Relaxed structures: LiLuS2

In LiLuS2, a fraction x of the S atoms was replaced by Se. Every composition used one cell of 12 atoms with 6 of these sites, and the atoms and the lattice relaxed.

LiLuS2 (R-3m), relaxed in SOGGA (VASP):
{"group": "R-3m", "cell": {"a": 3.763, "c": 18.061}, "sites": [["Li", "3a", 0, 0, 0], ["Lu", "3b", 0, 0, 0.5], ["S", "6c", 0, 0, 0.2504]]}

LiLuS2 (R-3m), relaxed in r2SCAN+rVV10 (our DFT code):
{"group": "R-3m", "cell": {"a": 3.802, "c": 18.304}, "sites": [["Li", "3a", 0, 0, 0], ["Lu", "3b", 0, 0, 0.5], ["S", "6c", 0, 0, 0.2493]]}

LiLuS2 (R-3m), relaxed in HISS (our DFT code):
{"group": "R-3m", "cell": {"a": 3.823, "c": 18.382}, "sites": [["Li", "3a", 0, 0, 0], ["Lu", "3b", 0, 0, 0.5], ["S", "6c", 0, 0, 0.2488]]}

Li3Lu3SeS5 (Cm), relaxed in PBEsol (our DFT code):
{"group": "Cm", "cell": {"a": 6.587, "b": 11.407, "c": 6.498, "beta": 109.78}, "sites": [["Li", "2a", 0.4872, 0.5, 0.0019], ["Li", "4b", 0.0076, 0.3264, 0.0002], ["Lu", "2a", 0.0016, 0.5, 0.4941], ["Lu", "4b", 0.497, 0.3315, 0.4971], ["S", "2a", 0.2532, 0.5, 0.2526], ["S", "4b", 0.2474, 0.3337, 0.7437], ["S", "4b", 0.2491, 0.1664, 0.2523], ["Se", "2a", 0.2559, 0, 0.7648]]}

Li3Lu3SeS5 (Cm), relaxed in r2SCAN (our DFT code):
{"group": "Cm", "cell": {"a": 6.66, "b": 11.534, "c": 6.59, "beta": 109.72}, "sites": [["Li", "2a", 0.4873, 0.5, 0.0014], ["Li", "4b", 0.0072, 0.3268, 0.9995], ["Lu", "2a", 0.0016, 0.5, 0.494], ["Lu", "4b", 0.4971, 0.3314, 0.4975], ["S", "2a", 0.2547, 0.5, 0.2559], ["S", "4b", 0.2464, 0.3338, 0.741], ["S", "4b", 0.25, 0.1667, 0.2556], ["Se", "2a", 0.2549, 0, 0.7614]]}

Li3Lu3SeS5 (Cm), relaxed in r2SCAN+rVV10 (our DFT code):
{"group": "Cm", "cell": {"a": 6.631, "b": 11.484, "c": 6.544, "beta": 109.77}, "sites": [["Li", "2a", 0.0127, 0, 0.9985], ["Li", "4b", 0.4929, 0.1733, 0.0001], ["Lu", "2a", 0.4984, 0, 0.5059], ["Lu", "4b", 0.0029, 0.1685, 0.5026], ["S", "2a", 0.2461, 0, 0.7461], ["S", "4b", 0.2505, 0.3334, 0.7464], ["S", "4b", 0.2529, 0.1662, 0.2571], ["Se", "2a", 0.2446, 0.5, 0.237]]}

LiLuSeS (P1), relaxed in PBEsol (our DFT code):
12
Lattice="-1.9381 -1.1117 6.2273 5.7818 3.3419 -0.0089 -5.7786 3.3364 0.0114" pbc="T T T"
Li 5.687 3.365 -0.005
Se -3.847 2.225 1.514
Se -0.021 2.236 1.508
S -1.928 5.56 1.641
Lu 1.923 1.141 3.123
Lu 0.001 4.481 3.14
Lu -1.93 1.058 3.151
S -5.763 3.344 4.628
S 1.914 3.338 4.614
Se -1.927 3.332 4.747
Li 0.135 2.148 6.207
Li -3.933 2.287 6.219

LiLuSeS (P1), relaxed in r2SCAN (our DFT code):
12
Lattice="-1.9606 -1.1249 6.3193 5.8485 3.3803 -0.0094 -5.845 3.3741 0.0114" pbc="T T T"
Li 5.748 3.392 0.007
Se -0.021 2.257 1.55
Se -3.887 2.251 1.558
S -1.95 5.626 1.681
Lu -1.95 1.069 3.198
Lu 1.946 1.155 3.165
Lu 0.003 4.533 3.182
S -5.824 3.383 4.674
S 1.938 3.373 4.66
Se -1.95 3.373 4.792
Li 0.121 2.183 6.298
Li -3.971 2.311 6.318

LiLuSeS (P1), relaxed in SOGGA (VASP):
12
Lattice="-1.9296 -1.1086 6.192 5.7613 3.33 -0.0078 -5.7583 3.3249 0.0093" pbc="T T T"
Se -3.834 2.217 1.492
Se -0.019 2.229 1.487
S -1.919 5.539 1.619
Lu -1.923 1.054 3.131
Lu 1.917 1.137 3.108
Lu 0.001 4.466 3.124
S -5.744 3.333 4.614
S 1.908 3.327 4.602
Se -1.919 3.318 4.732
Li 0.136 2.135 6.172
Li 3.741 2.247 6.183
Li -3.917 2.277 6.182

LiLuSeS (P1), relaxed in r2SCAN+rVV10 (our DFT code):
12
Lattice="-1.95 -1.1198 6.2717 5.8214 3.3644 -0.008 -5.8182 3.3589 0.0098" pbc="T T T"
Li 5.726 3.382 0.001
Se -3.87 2.24 1.534
Se -0.02 2.247 1.528
S -1.941 5.599 1.655
Lu 1.937 1.149 3.143
Lu -1.942 1.065 3.173
Lu 0.002 4.511 3.159
S 1.928 3.358 4.64
S -5.8 3.366 4.652
Se -1.941 3.357 4.767
Li 0.128 2.169 6.252
Li -3.954 2.301 6.267

LiLuSeS (P1), relaxed in HISS (our DFT code):
12
Lattice="-1.9667 -1.126 6.303 5.8573 3.3858 -0.0118 -5.8529 3.378 0.0146" pbc="T T T"
Li 5.739 3.393 0.013
Se -0.023 2.26 1.541
Se -3.892 2.252 1.551
S 3.901 2.258 1.661
Lu -1.953 1.071 3.194
Lu 1.948 1.156 3.152
Lu 0.004 4.539 3.174
S 1.94 3.375 4.646
S -5.828 3.388 4.664
Se -1.953 3.38 4.783
Li 0.126 2.184 6.28
Li -3.983 2.323 6.306

Li3Lu3Se5S (Cm), relaxed in PBEsol (our DFT code):
{"group": "Cm", "cell": {"a": 6.766, "b": 11.719, "c": 6.715, "beta": 109.64}, "sites": [["Li", "2a", 0.3216, 0, 0.0032], ["Li", "4b", 0.3403, 0.3392, 0.0028], ["Lu", "2a", 0.3362, 0.5, 0.4949], ["Lu", "4b", 0.3299, 0.1644, 0.4962], ["S", "2a", 0.0884, 0, 0.2634], ["Se", "2a", 0.0861, 0.5, 0.7515], ["Se", "4b", 0.0808, 0.3331, 0.2431], ["Se", "4b", 0.0829, 0.1675, 0.7514]]}

Li3Lu3Se5S (Cm), relaxed in r2SCAN (our DFT code):
{"group": "Cm", "cell": {"a": 6.845, "b": 11.856, "c": 6.813, "beta": 109.58}, "sites": [["Li", "2a", 0.3438, 0, 0.997], ["Li", "4b", 0.3282, 0.3379, 0.999], ["Lu", "2a", 0.3303, 0.5, 0.5052], ["Lu", "4b", 0.3365, 0.1643, 0.5031], ["S", "2a", 0.0767, 0.5, 0.7329], ["Se", "2a", 0.081, 0, 0.2516], ["Se", "4b", 0.0845, 0.167, 0.7528], ["Se", "4b", 0.085, 0.3329, 0.2517]]}

Li3Lu3Se5S (Cm), relaxed in r2SCAN+rVV10 (our DFT code):
{"group": "Cm", "cell": {"a": 6.812, "b": 11.798, "c": 6.762, "beta": 109.63}, "sites": [["Li", "2a", 0.3443, 0, 0.9968], ["Li", "4b", 0.3274, 0.3385, 0.9982], ["Lu", "2a", 0.3305, 0.5, 0.5052], ["Lu", "4b", 0.3365, 0.1644, 0.5033], ["S", "2a", 0.0777, 0.5, 0.7355], ["Se", "2a", 0.0807, 0, 0.2498], ["Se", "4b", 0.0843, 0.3328, 0.2499], ["Se", "4b", 0.0852, 0.167, 0.7549]]}

LiLuSe2 (R-3m), relaxed in HSE06 (our DFT code):
{"group": "R-3m", "cell": {"a": 3.986, "c": 19.371}, "sites": [["Li", "3a", 0, 0, 0], ["Lu", "3b", 0, 0, 0.5], ["Se", "6c", 0, 0, 0.2498]]}

LiLuSe2 (R-3m), relaxed in PBEsol (our DFT code):
{"group": "R-3m", "cell": {"a": 3.932, "c": 19.116}, "sites": [["Li", "3a", 0, 0, 0], ["Lu", "3b", 0, 0, 0.5], ["Se", "6c", 0, 0, 0.2505]]}

LiLuSe2 (R-3m), relaxed in r2SCAN (our DFT code):
{"group": "R-3m", "cell": {"a": 3.978, "c": 19.401}, "sites": [["Li", "3a", 0, 0, 0], ["Lu", "3b", 0, 0, 0.5], ["Se", "6c", 0, 0, 0.2493]]}

LiLuSe2 (R-3m), relaxed in SOGGA (VASP):
{"group": "R-3m", "cell": {"a": 3.918, "c": 19.008}, "sites": [["Li", "3a", 0, 0, 0], ["Lu", "3b", 0, 0, 0.5], ["Se", "6c", 0, 0, 0.2512]]}

LiLuSe2 (R-3m), relaxed in r2SCAN+rVV10 (our DFT code):
{"group": "R-3m", "cell": {"a": 3.959, "c": 19.25}, "sites": [["Li", "3a", 0, 0, 0], ["Lu", "3b", 0, 0, 0.5], ["Se", "6c", 0, 0, 0.25]]}

LiLuSe2 (R-3m), relaxed in HISS (our DFT code):
{"group": "R-3m", "cell": {"a": 3.984, "c": 19.353}, "sites": [["Li", "3a", 0, 0, 0], ["Lu", "3b", 0, 0, 0.5], ["Se", "6c", 0, 0, 0.2494]]}
